Relaxed structures from a DFT study of an O vacancy in a stack of amorphous Al2O3 between TaN(001) electrodes with 4.8 more O per nm²

They can include metastable forms and reference structures, such as a clean host or a free molecule. Learned potentials proposed many of the starting structures, and made any amorphous part.

A periodic cell (Al74N65O122Ta65), relaxed in r2SCAN:
326
Lattice="11.2093 0 0 0 11.2093 0 0.498 0.6534 28.3626" pbc="T T T"
N 8.288 6.101 0.014
N 5.521 7.911 0.022
N 0.65 0.14 0.092
Ta 2.852 0.536 0.09
N 9.182 1.923 0.124
N 2.343 2.757 0.109
N 6.648 3.639 0.1
N 10.821 4.495 0.079
N 3.877 5.335 0.087
Ta 7.697 8.301 0.09
Ta 0.947 9.126 0.096
N 3.106 9.606 0.062
Ta 5.273 10.131 0.108
N 7.489 10.565 0.073
Ta 9.688 10.934 0.182
N 4.547 3.101 2.039
N 5.946 5.805 2.014
Ta 1.281 7.197 2.015
Ta 4.884 0.896 2.124
N 0.287 2.325 2.087
N 1.713 5.013 2.103
Ta 5.804 7.926 2.147
Ta 0.362 0.205 2.214
N 2.643 0.65 2.221
N 7.052 1.496 2.208
Ta 8.135 6.237 2.202
N 10.36 6.618 2.233
Ta 10.1 8.857 2.16
Ta 3.032 9.592 2.249
Ta 7.234 10.428 2.191
Ta 9.299 1.899 2.304
Ta 2.391 2.891 2.302
Ta 6.55 3.779 2.288
N 8.708 4.061 2.262
Ta 10.886 4.354 2.289
Ta 3.862 5.236 2.279
N 3.523 7.461 2.251
N 7.991 8.395 2.37
N 0.949 9.348 2.42
N 5.123 9.936 2.433
N 9.401 10.932 2.381
Ta 2.681 0.743 4.307
Ta 11.197 2.292 4.311
Ta 4.267 3.221 4.263
Ta 1.853 4.853 4.346
Ta 6.197 5.74 4.262
N 1.375 6.981 4.269
N 6.441 3.491 4.436
N 10.777 4.502 4.415
N 8.339 6.362 4.445
N 5.589 7.866 4.398
N 9.994 8.848 4.428
N 3.177 9.835 4.425
N 7.556 10.476 4.357
N 0.621 0.114 4.488
N 4.796 1.038 4.457
Ta 6.937 1.308 4.47
N 8.985 2.036 4.46
N 3.995 5.449 4.472
Ta 3.411 7.616 4.51
Ta 7.687 8.395 4.533
Ta 9.666 11.085 4.516
N 2.111 2.756 4.594
Ta 8.536 4.207 4.569
Ta 10.486 6.704 4.624
Ta 1.058 9.142 4.618
Ta 5.346 10.076 4.627
N 4.48 3.176 6.472
N 7.04 1.543 6.577
Ta 9.28 1.747 6.629
N 11.316 2.479 6.573
Ta 6.639 3.78 6.574
Ta 10.848 4.629 6.582
N 1.748 5.019 6.576
N 6.003 5.848 6.573
Ta 8.154 6.076 6.647
Ta 1.196 7.137 6.585
Ta 10.114 8.738 6.614
Ta 2.988 9.574 6.58
Ta 7.196 10.516 6.551
N 9.382 10.775 6.632
Ta 0.348 0.268 6.705
N 2.609 0.609 6.667
N 8.812 3.924 6.703
Ta 3.891 5.171 6.654
N 3.443 7.405 6.702
Ta 5.627 8.014 6.659
N 7.854 8.344 6.728
Ta 4.829 1.135 6.828
Ta 2.263 2.835 6.799
N 0.909 9.358 6.85
N 10.243 6.652 6.861
N 5.039 10.163 6.85
Ta 6.807 1.446 8.75
N 9.093 1.893 8.746
N 10.818 4.512 8.746
N 7.33 10.549 8.728
Ta 9.674 11.041 8.745
Ta 4.327 3.174 8.778
N 6.457 3.619 8.807
Ta 1.77 4.764 8.795
N 4.035 5.346 8.781
N 1.339 7.023 8.767
N 9.943 8.816 8.808
N 3.011 9.632 8.786
Ta 11.321 2.38 8.924
Ta 8.576 4.058 8.869
N 8.151 6.236 8.869
Ta 3.551 7.531 8.915
N 0.497 11.358 8.923
Ta 2.475 0.708 8.956
N 4.674 0.937 9.013
N 2.213 2.747 9.048
N 5.671 7.777 8.95
Ta 7.684 8.439 9.014
Ta 5.204 9.948 8.974
Ta 10.447 6.716 9.063
Ta 0.888 9.112 9.135
Ta 6.142 5.612 9.388
O 8.758 3.932 10.75
O 3.401 7.304 10.738
O 6.602 1.341 10.774
O 11.231 2.343 10.821
O 7.968 8.766 10.841
O 2.754 0.694 10.913
O 4.22 2.971 10.871
O 1.789 4.867 10.902
O 10.553 6.432 10.92
O 0.859 9.209 10.936
O 4.973 10.257 10.942
O 9.683 11.148 10.867
Al 4.684 1.098 10.993
O 6.155 5.333 11.182
Al 2.886 3.724 11.784
Al 8.883 9.884 11.822
Al 10.635 1.09 11.856
Al 0.66 5.861 11.907
Al 7.698 1.594 12.12
Al 9.603 3.891 12.263
Al 3.292 6.814 12.394
Al 4.265 9.637 12.44
O 9.355 2.137 12.616
O 1.533 7.216 12.711
Al 0.934 9.111 12.724
Al 2.445 0.738 12.766
O 4.427 0.979 12.775
Al 6.705 4.69 12.774
O 10.165 9.2 12.82
O 2.595 9.975 12.816
O 7.902 11.111 12.773
O 2.11 2.622 12.933
O 6.623 2.842 12.878
O 11.181 4.522 12.937
O 3.477 5.087 12.863
O 4.533 7.911 12.944
O 0.564 0.329 13
O 8.451 4.87 13.187
O 7.042 7.054 13.224
Al 5.452 1.931 13.87
Al 6.043 8.313 13.91
Al 8.443 6.431 14.014
O 5.183 9.957 14.004
Al 0.751 3.58 14.305
O 5.752 4.897 14.265
Al 3.978 4.57 14.529
O 10.029 7.093 14.469
Al 9.949 8.985 14.589
O 7.886 9.132 14.552
Al 7.916 10.982 14.554
O 0.603 9.272 14.659
O 2.673 0.447 14.777
O 4.268 2.771 14.841
O 6.643 1.025 14.858
Al 0.393 11.486 14.883
O 9.716 11.045 14.965
O 0.76 2.021 15.082
O 2.264 4.141 15.185
Al 3.9 10.413 15.197
Al 2.62 2.181 15.482
O 10.636 4.238 15.566
Al 6.039 6.023 15.601
O 4.008 6.127 15.609
O 7.819 6.273 15.633
Al 10.78 5.995 15.684
O 5.829 7.895 15.681
O 1.26 6.536 15.8
O 3.154 8.884 15.802
Al 1.481 8.333 15.898
Al 7.675 8.777 16.331
O 9.593 9.021 16.494
Al 6.334 0.715 16.597
O 7.652 10.661 16.573
O 4.79 11.05 16.621
Al 2.55 5.355 16.655
Al 4.247 7.761 16.671
O 0.34 11.139 16.688
Al 9.682 11.021 16.916
Al 9.729 3.45 16.954
O 8.125 4.094 17.069
O 9.607 1.7 17.232
O 2.536 1.899 17.244
O 9.93 6.339 17.19
O 6.093 5.497 17.286
O 3.957 4.272 17.36
Al 8.084 5.93 17.488
O 0.844 8.391 17.547
O 6.299 2.066 17.574
O 7.591 7.725 17.719
Al 10.339 7.95 17.746
Al 6.538 3.726 17.833
O 1.527 4.352 17.785
Al 1.534 0.527 17.876
O 3.149 6.852 17.889
O 4.962 8.81 18.015
O 2.59 10.47 18.347
Al 4.288 10.461 18.286
Al 2.96 3.276 18.436
O 10.191 3.865 18.691
Al 4.664 5.379 18.688
O 9.537 10.95 18.808
Al 1.832 7.675 18.889
Al 6.35 8.12 18.905
Al 9.981 1.496 18.976
Al 0.474 4.748 19.078
O 0.536 1.348 19.174
O 8.087 5.506 19.28
O 5.843 4.162 19.401
O 0.574 6.462 19.37
O 9.896 8.268 19.354
O 5.604 6.719 19.576
O 3.322 4.676 19.72
O 7.263 9.385 19.674
O 5.086 11.181 19.677
O 3.064 2.02 19.876
Al 9.028 9.688 20.043
Al 9.012 4.255 20.183
O 9.159 2.287 20.36
O 1.559 8.465 20.448
Al 1.408 2.108 20.522
O 0.938 3.816 20.527
Al 6.601 5.5 20.526
Al 11.059 7.729 20.66
Al 6.4 10.515 20.788
Al 4.35 1.189 21.017
O 10.073 5.288 21.292
O 8.181 10.863 21.339
O 7.603 4.263 21.385
Al 3.675 4.392 21.398
O 10.002 9.077 21.541
Al 8.668 1.315 21.74
O 5.005 5.522 21.728
O 5.935 0.721 21.811
O 7.696 6.857 21.784
O 5.817 9.153 21.838
O 1.201 1.274 22.021
Al 0.606 4.905 22.005
O 3.53 11.079 22.001
O 4.23 2.811 22.065
O 0.569 6.869 22.119
Al 1.747 8.278 22.396
O 2.364 4.936 22.539
Al 9.075 6.088 22.577
O 3.547 8.114 22.591
Al 1.847 10.895 22.566
O 9.99 0.586 22.679
Al 6.897 8.064 22.761
Al 4.405 9.727 22.886
Al 9.456 10.061 22.903
O 7.677 2.101 22.962
O 11.174 3.496 22.967
Al 4.442 6.641 22.958
Al 7.427 3.818 23.052
Al 11.159 1.773 23.322
Al 6.504 0.804 23.51
O 8.779 4.724 23.696
O 8.034 9.05 23.739
Al 4.537 3.022 23.827
O 5.909 7.101 23.845
O 9.753 7.115 23.904
O 5.97 4.132 23.972
O 5.723 10.356 24.025
O 1.584 7.852 24.336
O 5.144 1.511 24.427
O 3.91 5.747 24.387
O 1.039 0.806 24.515
O 2.894 3.184 24.543
Al 10.247 4.075 24.541
Al 2.331 4.922 24.486
O 0.498 5.241 24.533
O 10.336 9.736 24.466
O 3.354 10.175 24.452
O 9.991 2.325 24.672
Al 11.35 6.935 24.705
O 7.857 11.45 24.653
Al 5.547 5.53 25.107
Al 9.29 8.378 25.128
Al 7.025 9.985 25.259
Al 4.512 11.288 25.334
Al 2.536 8.904 25.379
Al 2.072 1.952 25.495
Al 11.339 10.753 25.486
Al 8.909 1.323 25.559
O 9.569 4.565 26.219
O 10.602 7.546 26.226
O 4.999 4.183 26.339
O 2.271 5.356 26.304
O 6.538 6.318 26.336
O 8.105 9.002 26.308
O 3.295 1.026 26.352
O 0.897 2.814 26.439
O 3.806 8.207 26.353
O 1.362 9.851 26.353
O 5.78 10.669 26.441
O 7.74 2.204 26.485
O 10.127 11.58 26.461
Ta 9.311 4.636 27.988
Ta 4.919 3.874 28.122
Ta 2.252 5.513 28.086
N 1.784 7.603 28.149
N 5.387 1.754 28.234
Ta 6.693 6.487 28.165
Ta 3.874 8.121 28.231
Ta 7.421 2.095 28.307
Ta 0.58 2.954 28.276
Ta 10.905 7.442 28.303
N 10.39 9.451 28.354

A periodic cell (Al74N65O122Ta65), relaxed in r2SCAN:
326
Lattice="11.2093 0 0 0 11.2093 0 0.498 0.6534 28.3626" pbc="T T T"
N 8.274 6.142 0.041
N 5.534 7.931 0.036
N 0.644 0.164 0.093
Ta 2.855 0.552 0.11
N 9.172 1.947 0.135
N 2.34 2.77 0.107
N 6.642 3.667 0.096
N 10.813 4.524 0.078
N 3.877 5.367 0.076
Ta 7.714 8.352 0.094
Ta 0.949 9.151 0.113
N 3.105 9.629 0.078
Ta 5.275 10.139 0.119
N 7.476 10.595 0.117
Ta 9.67 10.955 0.207
N 4.546 3.125 2.035
N 5.939 5.828 2.012
Ta 1.288 7.212 2.007
Ta 4.883 0.918 2.135
N 0.29 2.348 2.098
N 1.71 5.035 2.094
Ta 0.352 0.229 2.212
N 2.641 0.668 2.236
N 7.051 1.535 2.212
Ta 8.125 6.233 2.243
N 10.358 6.639 2.236
N 3.523 7.481 2.246
Ta 5.799 7.942 2.172
Ta 10.095 8.875 2.164
Ta 9.299 1.921 2.31
Ta 2.392 2.913 2.302
Ta 6.543 3.804 2.287
N 8.708 4.078 2.267
Ta 10.888 4.38 2.287
Ta 3.854 5.259 2.273
Ta 3.011 9.601 2.262
Ta 7.223 10.482 2.25
N 7.989 8.417 2.354
N 0.933 9.366 2.428
N 5.103 9.949 2.421
N 9.4 10.952 2.406
Ta 2.68 0.757 4.319
Ta 11.199 2.312 4.315
Ta 4.27 3.243 4.257
Ta 1.85 4.87 4.335
Ta 6.192 5.764 4.268
N 1.369 6.999 4.263
N 6.443 3.515 4.436
N 10.777 4.518 4.418
N 5.578 7.889 4.427
N 9.991 8.859 4.433
N 3.183 9.846 4.43
N 7.585 10.495 4.395
N 0.625 0.131 4.485
N 4.791 1.06 4.465
Ta 6.925 1.325 4.461
N 8.983 2.046 4.462
N 3.993 5.463 4.47
N 8.343 6.375 4.466
Ta 3.403 7.629 4.512
Ta 7.683 8.404 4.487
Ta 9.679 11.106 4.543
N 2.117 2.774 4.594
Ta 8.54 4.218 4.579
Ta 10.488 6.718 4.633
Ta 1.054 9.158 4.62
Ta 5.358 10.103 4.6
N 4.478 3.195 6.471
N 7.037 1.54 6.576
Ta 9.279 1.755 6.63
N 11.317 2.49 6.575
Ta 6.641 3.786 6.583
Ta 10.853 4.639 6.59
N 1.755 5.028 6.569
N 6.005 5.86 6.572
Ta 1.195 7.143 6.59
Ta 10.107 8.744 6.616
Ta 2.981 9.58 6.58
Ta 7.19 10.507 6.557
N 9.381 10.783 6.649
Ta 0.35 0.279 6.706
N 2.605 0.62 6.666
N 8.816 3.929 6.707
Ta 3.894 5.185 6.658
Ta 8.151 6.079 6.655
N 3.439 7.414 6.7
Ta 5.62 8.037 6.691
N 7.854 8.348 6.712
Ta 4.822 1.157 6.831
Ta 2.262 2.848 6.802
N 5.027 10.193 6.808
N 10.239 6.661 6.868
N 0.902 9.365 6.853
N 9.093 1.896 8.748
N 7.327 10.554 8.726
Ta 6.806 1.461 8.751
Ta 4.327 3.178 8.784
N 6.455 3.627 8.815
N 10.817 4.518 8.751
Ta 1.77 4.774 8.796
N 4.038 5.354 8.782
N 1.336 7.03 8.766
N 9.94 8.822 8.81
N 3.005 9.642 8.782
Ta 9.67 11.047 8.752
Ta 11.322 2.388 8.926
Ta 8.577 4.061 8.868
N 8.149 6.241 8.875
Ta 3.56 7.541 8.914
Ta 5.196 9.944 8.947
N 0.494 11.365 8.923
Ta 2.477 0.712 8.957
N 4.674 0.937 9.009
N 2.212 2.752 9.05
N 5.677 7.774 8.979
Ta 7.679 8.443 9.013
Ta 10.445 6.723 9.07
Ta 0.887 9.117 9.134
Ta 6.142 5.62 9.394
O 8.758 3.925 10.748
O 3.391 7.312 10.738
O 6.607 1.334 10.773
O 11.229 2.344 10.823
O 7.967 8.767 10.841
O 2.754 0.689 10.908
O 4.222 2.962 10.871
O 1.79 4.866 10.902
O 10.553 6.435 10.925
O 0.861 9.211 10.934
O 4.973 10.258 10.932
O 9.684 11.145 10.869
Al 4.691 1.078 10.991
O 6.152 5.328 11.186
Al 2.884 3.715 11.78
Al 8.886 9.876 11.823
Al 10.642 1.083 11.858
Al 0.66 5.856 11.91
Al 7.704 1.583 12.12
Al 9.61 3.878 12.257
Al 3.291 6.804 12.388
Al 4.272 9.617 12.423
O 9.36 2.127 12.617
O 1.534 7.211 12.713
Al 0.94 9.104 12.721
Al 2.452 0.728 12.76
O 4.427 0.971 12.773
Al 6.71 4.674 12.769
O 10.171 9.193 12.815
O 2.606 9.963 12.812
O 7.909 11.103 12.775
O 2.108 2.612 12.926
O 6.627 2.829 12.876
O 11.185 4.514 12.935
O 3.472 5.077 12.86
O 4.54 7.893 12.936
O 0.574 0.315 12.993
O 8.455 4.855 13.177
O 7.056 7.046 13.214
Al 5.454 1.92 13.867
Al 6.047 8.294 13.901
Al 8.45 6.413 14.005
O 5.189 9.94 13.992
Al 0.756 3.565 14.299
O 5.748 4.883 14.253
Al 3.977 4.555 14.524
O 10.034 7.08 14.461
O 7.9 9.122 14.549
Al 9.951 8.97 14.581
Al 7.927 10.974 14.555
O 0.608 9.264 14.656
O 2.67 0.429 14.772
O 4.266 2.755 14.839
O 6.644 1.012 14.852
Al 0.423 11.467 14.878
O 9.73 11.042 14.967
O 0.767 2.007 15.079
O 2.266 4.127 15.181
Al 3.902 10.393 15.181
Al 2.62 2.163 15.485
O 10.645 4.223 15.563
Al 6.05 5.997 15.595
O 4.008 6.108 15.606
O 7.829 6.219 15.617
Al 10.783 5.98 15.676
O 5.833 7.867 15.664
O 1.261 6.527 15.801
O 3.156 8.867 15.793
Al 1.481 8.322 15.898
Al 7.683 8.782 16.328
O 9.6 9.012 16.482
Al 6.332 0.698 16.588
O 7.651 10.65 16.565
O 4.79 11.027 16.611
Al 2.551 5.339 16.65
Al 4.25 7.737 16.652
O 0.373 11.121 16.684
Al 9.72 11.009 16.903
Al 9.755 3.437 16.966
O 8.142 4.062 17.073
O 2.539 1.864 17.248
O 9.935 6.328 17.18
O 9.649 1.688 17.252
O 3.957 4.25 17.349
O 6.101 5.463 17.277
Al 8.095 5.902 17.473
O 6.295 2.045 17.567
O 0.839 8.388 17.551
O 7.593 7.693 17.685
Al 10.329 7.941 17.736
Al 6.557 3.699 17.833
O 1.534 4.322 17.773
Al 1.55 0.489 17.899
O 3.148 6.844 17.88
O 4.974 8.778 17.997
Al 4.305 10.427 18.275
Al 2.967 3.246 18.423
O 2.605 10.419 18.357
O 10.209 3.894 18.683
Al 4.67 5.341 18.678
O 9.592 10.895 18.761
Al 1.855 7.692 18.879
Al 6.356 8.067 18.883
Al 10.001 1.441 18.995
Al 0.502 4.732 19.073
O 0.559 1.291 19.232
O 8.081 5.487 19.272
O 9.867 8.216 19.346
O 5.845 4.128 19.397
O 0.614 6.45 19.357
O 5.595 6.682 19.567
O 3.318 4.64 19.704
O 7.265 9.305 19.666
O 5.105 11.154 19.665
O 3.082 1.989 19.867
Al 9.019 9.685 20.03
Al 9.027 4.241 20.171
O 9.218 2.3 20.363
O 0.946 3.79 20.53
Al 6.601 5.469 20.519
O 1.575 8.449 20.473
Al 1.445 2.081 20.558
Al 11.052 7.658 20.609
Al 6.447 10.498 20.754
Al 4.347 1.134 21.001
O 8.171 10.976 21.073
O 10.075 5.306 21.273
O 7.614 4.242 21.379
Al 3.669 4.343 21.38
O 10.1 9.082 21.482
Al 8.724 1.265 21.72
O 4.981 5.485 21.703
O 7.699 6.845 21.8
O 5.884 0.627 21.855
O 5.872 9.13 21.851
O 3.485 10.997 21.942
Al 0.612 4.901 21.982
O 4.226 2.769 22.061
O 0.589 6.822 22.079
O 1.376 1.403 22.158
Al 1.761 8.171 22.338
O 10.158 0.608 22.55
O 2.37 4.928 22.529
Al 9.078 6.086 22.582
O 3.536 8.121 22.587
Al 10.704 10.103 22.738
Al 6.883 8.005 22.824
Al 4.452 9.718 22.797
O 7.698 2.047 22.933
Al 4.386 6.583 22.932
Al 2.01 11.088 22.932
O 11.164 3.553 22.988
Al 7.44 3.777 23.04
Al 11.195 1.845 23.325
Al 6.497 0.766 23.518
O 8.77 4.723 23.7
Al 4.535 3.013 23.821
O 5.846 6.992 23.813
O 9.79 7.154 23.861
O 5.975 4.104 23.958
O 7.792 8.829 24.053
O 5.592 10.32 24.08
O 1.545 7.897 24.286
O 3.152 10.293 24.336
O 5.13 1.501 24.423
O 3.875 5.717 24.387
O 1.048 0.817 24.549
O 2.886 3.17 24.549
Al 2.308 4.902 24.507
O 10.38 9.768 24.469
O 9.969 2.309 24.637
Al 10.229 4.086 24.563
O 0.491 5.26 24.574
Al 11.327 6.95 24.737
O 7.774 11.424 24.685
Al 5.547 5.539 25.068
Al 9.231 8.432 25.075
Al 6.989 9.922 25.285
Al 4.496 11.284 25.327
Al 2.484 8.943 25.357
Al 8.861 1.306 25.526
Al 2.077 1.983 25.556
Al 11.305 10.786 25.572
O 9.553 4.57 26.229
O 10.574 7.576 26.228
O 5.007 4.195 26.33
O 2.27 5.358 26.316
O 6.519 6.343 26.327
O 3.788 8.323 26.318
O 3.293 1.016 26.361
O 0.867 2.839 26.444
O 8.19 9.116 26.421
O 1.35 9.876 26.37
O 7.74 2.219 26.485
O 5.743 10.657 26.464
O 10.083 11.619 26.48
Ta 9.303 4.656 28.001
Ta 4.921 3.902 28.114
Ta 2.253 5.529 28.098
N 1.774 7.627 28.128
N 5.386 1.77 28.247
Ta 6.686 6.517 28.152
Ta 3.849 8.155 28.223
Ta 7.421 2.125 28.305
Ta 0.566 2.987 28.297
Ta 10.898 7.474 28.302
N 10.402 9.486 28.356

A periodic cell (Al74N65O122Ta65), relaxed in r2SCAN:
326
Lattice="11.2093 0 0 0 11.2093 0 0.498 0.6534 28.3626" pbc="T T T"
N 0.645 0.157 0.088
Ta 2.845 0.564 0.105
N 9.144 1.951 0.118
N 2.322 2.77 0.11
N 6.629 3.668 0.109
N 10.809 4.516 0.095
N 3.9 5.357 0.079
N 5.603 7.942 0.081
Ta 7.836 8.313 0.079
Ta 0.958 9.141 0.131
N 3.111 9.63 0.12
Ta 5.264 10.19 0.113
N 7.412 10.559 0.203
Ta 9.664 11.033 0.208
N 4.549 3.14 2.044
N 5.96 5.818 2.033
Ta 4.889 0.946 2.133
N 0.278 2.36 2.106
N 1.696 5.025 2.11
Ta 1.278 7.233 2.07
Ta 10.037 8.766 2.142
Ta 0.338 0.256 2.205
N 2.648 0.631 2.233
N 7.057 1.595 2.224
Ta 8.181 6.278 2.177
N 3.534 7.439 2.198
Ta 5.806 7.908 2.215
Ta 9.276 1.928 2.325
Ta 2.388 2.902 2.302
Ta 6.558 3.813 2.3
N 8.702 4.095 2.271
Ta 10.87 4.373 2.281
Ta 3.838 5.243 2.274
N 10.384 6.592 2.305
N 7.918 8.509 2.319
Ta 2.937 9.513 2.291
N 5.085 9.934 2.302
N 0.835 9.383 2.42
Ta 7.213 10.588 2.368
N 9.424 10.903 2.388
Ta 2.669 0.757 4.323
Ta 11.188 2.301 4.325
Ta 4.258 3.232 4.263
Ta 1.868 4.863 4.346
Ta 6.178 5.767 4.288
N 1.335 6.973 4.296
N 6.441 3.521 4.447
N 10.786 4.501 4.423
N 8.312 6.386 4.438
Ta 3.373 7.623 4.442
Ta 7.672 8.414 4.447
N 9.978 8.84 4.432
N 3.183 9.84 4.421
Ta 5.371 10.139 4.439
N 0.625 0.13 4.478
N 4.786 1.074 4.46
Ta 6.923 1.337 4.463
N 8.975 2.054 4.477
N 3.994 5.463 4.467
N 5.552 7.918 4.483
N 7.62 10.505 4.493
Ta 9.681 11.12 4.52
N 2.102 2.769 4.588
Ta 8.541 4.23 4.576
Ta 10.457 6.689 4.644
Ta 1.023 9.162 4.612
N 4.48 3.214 6.47
N 7.023 1.505 6.588
Ta 9.276 1.751 6.631
N 11.317 2.484 6.581
Ta 6.633 3.807 6.588
Ta 10.829 4.632 6.602
N 1.742 5.03 6.567
N 6.002 5.875 6.575
Ta 1.191 7.155 6.585
Ta 10.088 8.755 6.617
Ta 2.977 9.581 6.571
N 5.016 10.228 6.647
Ta 7.173 10.447 6.588
N 9.378 10.791 6.637
Ta 0.35 0.272 6.701
N 2.598 0.625 6.657
N 8.797 3.915 6.708
Ta 3.894 5.202 6.654
Ta 8.159 6.08 6.656
N 3.432 7.433 6.659
N 7.86 8.333 6.717
Ta 4.799 1.173 6.813
Ta 2.263 2.858 6.798
Ta 5.62 8.073 6.773
N 0.897 9.364 6.849
N 10.244 6.669 6.88
N 7.35 10.554 8.725
Ta 6.803 1.469 8.751
N 9.09 1.896 8.755
Ta 4.333 3.176 8.781
N 6.459 3.642 8.811
N 10.808 4.517 8.763
Ta 1.762 4.779 8.792
N 4.033 5.362 8.782
N 1.342 7.036 8.764
N 9.939 8.828 8.811
N 2.993 9.647 8.765
Ta 9.671 11.048 8.751
Ta 11.312 2.389 8.93
Ta 8.586 4.041 8.876
N 8.145 6.226 8.868
Ta 3.567 7.546 8.917
Ta 5.184 9.924 8.875
N 0.497 11.371 8.918
Ta 2.483 0.71 8.953
N 4.676 0.928 8.986
N 2.205 2.752 9.039
Ta 7.665 8.437 9.028
Ta 10.451 6.733 9.075
N 5.68 7.755 9.052
Ta 0.889 9.117 9.133
Ta 6.128 5.65 9.401
O 3.374 7.335 10.743
O 6.617 1.334 10.764
O 11.232 2.341 10.823
O 8.754 3.921 10.757
O 2.748 0.684 10.898
O 4.223 2.948 10.857
O 1.792 4.864 10.9
O 10.556 6.434 10.928
O 7.972 8.764 10.855
O 0.863 9.214 10.932
O 4.971 10.263 10.914
O 9.69 11.148 10.869
Al 4.701 1.032 10.978
O 6.148 5.329 11.188
Al 2.891 3.708 11.772
Al 8.892 9.878 11.822
Al 10.647 1.08 11.862
Al 0.664 5.854 11.911
Al 7.71 1.584 12.117
Al 9.612 3.877 12.264
Al 3.291 6.801 12.385
Al 4.279 9.599 12.395
O 9.366 2.126 12.62
O 1.534 7.207 12.718
Al 0.946 9.104 12.72
Al 2.462 0.724 12.756
O 4.427 0.974 12.763
Al 6.713 4.677 12.77
O 10.178 9.194 12.815
O 2.615 9.957 12.81
O 7.916 11.106 12.773
O 2.11 2.61 12.921
O 6.631 2.829 12.87
O 11.188 4.511 12.936
O 3.478 5.071 12.854
O 4.545 7.881 12.935
O 0.581 0.311 12.992
O 8.459 4.854 13.182
O 7.059 7.039 13.216
Al 5.456 1.918 13.857
Al 6.05 8.292 13.893
Al 8.456 6.413 14.007
O 5.194 9.935 13.974
Al 0.764 3.561 14.295
O 5.753 4.879 14.255
Al 3.982 4.552 14.52
O 10.039 7.079 14.462
O 7.907 9.121 14.545
Al 9.956 8.97 14.579
Al 7.931 10.974 14.552
O 0.613 9.265 14.656
O 2.675 0.426 14.768
O 6.646 1.011 14.846
O 4.27 2.752 14.835
Al 0.43 11.463 14.877
O 9.735 11.044 14.967
O 0.774 2.004 15.078
O 2.272 4.125 15.179
Al 3.908 10.387 15.162
Al 2.626 2.159 15.484
O 10.65 4.221 15.563
Al 6.055 5.998 15.592
O 4.012 6.107 15.603
O 7.834 6.219 15.618
Al 10.789 5.978 15.676
O 5.839 7.869 15.66
O 1.266 6.524 15.801
O 3.161 8.865 15.788
Al 1.486 8.32 15.895
Al 7.685 8.781 16.324
O 9.604 9.013 16.48
Al 6.332 0.697 16.58
Al 2.556 5.337 16.646
Al 4.255 7.736 16.647
O 7.654 10.651 16.561
O 4.792 11.022 16.601
O 0.377 11.121 16.685
Al 9.723 11.01 16.9
Al 9.758 3.437 16.965
O 8.143 4.062 17.075
O 2.545 1.862 17.248
O 9.94 6.328 17.179
O 9.653 1.688 17.252
O 3.963 4.249 17.348
O 6.103 5.467 17.275
Al 8.099 5.903 17.473
O 0.845 8.387 17.549
O 6.292 2.043 17.561
O 7.598 7.695 17.683
Al 10.333 7.943 17.733
Al 6.553 3.698 17.826
O 1.54 4.321 17.772
Al 1.555 0.487 17.898
O 3.155 6.842 17.88
O 4.978 8.777 17.995
Al 4.309 10.426 18.267
Al 2.972 3.245 18.422
O 2.608 10.418 18.357
O 10.213 3.897 18.682
Al 4.673 5.344 18.676
O 9.594 10.896 18.761
Al 1.861 7.692 18.877
Al 6.36 8.067 18.88
Al 10.004 1.44 18.994
Al 0.507 4.733 19.071
O 0.563 1.29 19.232
O 8.086 5.492 19.273
O 9.874 8.219 19.344
O 5.849 4.13 19.393
O 0.621 6.451 19.357
O 5.598 6.684 19.567
O 3.323 4.64 19.703
O 7.269 9.302 19.667
O 5.106 11.151 19.662
O 3.086 1.988 19.868
Al 9.022 9.685 20.029
Al 9.031 4.243 20.168
O 9.222 2.301 20.361
O 0.952 3.792 20.528
Al 6.606 5.469 20.514
O 1.581 8.448 20.472
Al 1.448 2.082 20.558
Al 11.057 7.66 20.606
Al 6.449 10.497 20.751
Al 4.347 1.131 20.998
O 8.171 10.978 21.071
O 10.08 5.306 21.271
O 7.615 4.241 21.374
Al 3.672 4.344 21.379
O 10.103 9.083 21.482
Al 8.725 1.268 21.717
O 4.986 5.484 21.705
O 7.703 6.847 21.802
O 5.883 0.625 21.853
O 5.875 9.129 21.852
O 3.487 10.995 21.944
Al 0.618 4.903 21.979
O 4.226 2.771 22.064
O 0.592 6.823 22.077
O 1.381 1.404 22.159
Al 1.765 8.169 22.335
O 10.161 0.609 22.541
O 2.376 4.936 22.531
Al 9.086 6.091 22.579
O 3.538 8.119 22.591
Al 10.709 10.106 22.737
Al 6.883 8.002 22.826
Al 4.455 9.716 22.794
O 7.696 2.05 22.93
Al 4.388 6.579 22.935
Al 2.011 11.087 22.932
O 11.174 3.553 22.986
Al 7.44 3.781 23.036
Al 11.197 1.843 23.321
Al 6.495 0.77 23.514
O 8.774 4.726 23.691
Al 4.533 3.019 23.824
O 5.847 6.991 23.817
O 9.797 7.16 23.858
O 5.978 4.105 23.963
O 7.789 8.827 24.059
O 5.59 10.32 24.082
O 1.546 7.895 24.291
O 3.153 10.291 24.339
O 5.128 1.503 24.421
O 3.876 5.719 24.393
Al 2.307 4.911 24.515
O 10.384 9.781 24.47
O 1.046 0.816 24.552
O 9.962 2.309 24.622
O 2.885 3.178 24.558
Al 10.234 4.084 24.55
O 0.491 5.262 24.575
Al 11.326 6.951 24.749
O 7.769 11.426 24.681
Al 5.544 5.537 25.078
Al 9.238 8.443 25.066
Al 6.991 9.925 25.287
Al 4.493 11.288 25.321
Al 2.477 8.948 25.357
Al 8.854 1.315 25.517
Al 2.072 1.987 25.556
Al 11.301 10.789 25.591
O 9.558 4.555 26.209
O 10.565 7.596 26.226
O 4.994 4.188 26.334
O 2.265 5.405 26.323
O 6.491 6.349 26.345
O 3.775 8.321 26.338
O 3.286 1.012 26.36
O 0.863 2.844 26.442
O 8.211 9.138 26.421
O 1.356 9.874 26.379
O 7.73 2.197 26.498
O 5.731 10.65 26.466
O 10.072 11.64 26.481
Ta 9.32 4.633 27.981
Ta 4.895 3.869 28.113
Ta 2.279 5.597 28.104
N 5.379 1.778 28.225
Ta 6.692 6.513 28.173
N 1.745 7.624 28.246
Ta 3.887 8.155 28.22
Ta 7.417 2.126 28.324
Ta 0.546 2.959 28.297
N 8.75 6.742 28.29
Ta 10.742 7.469 28.317
N 10.451 9.579 28.34
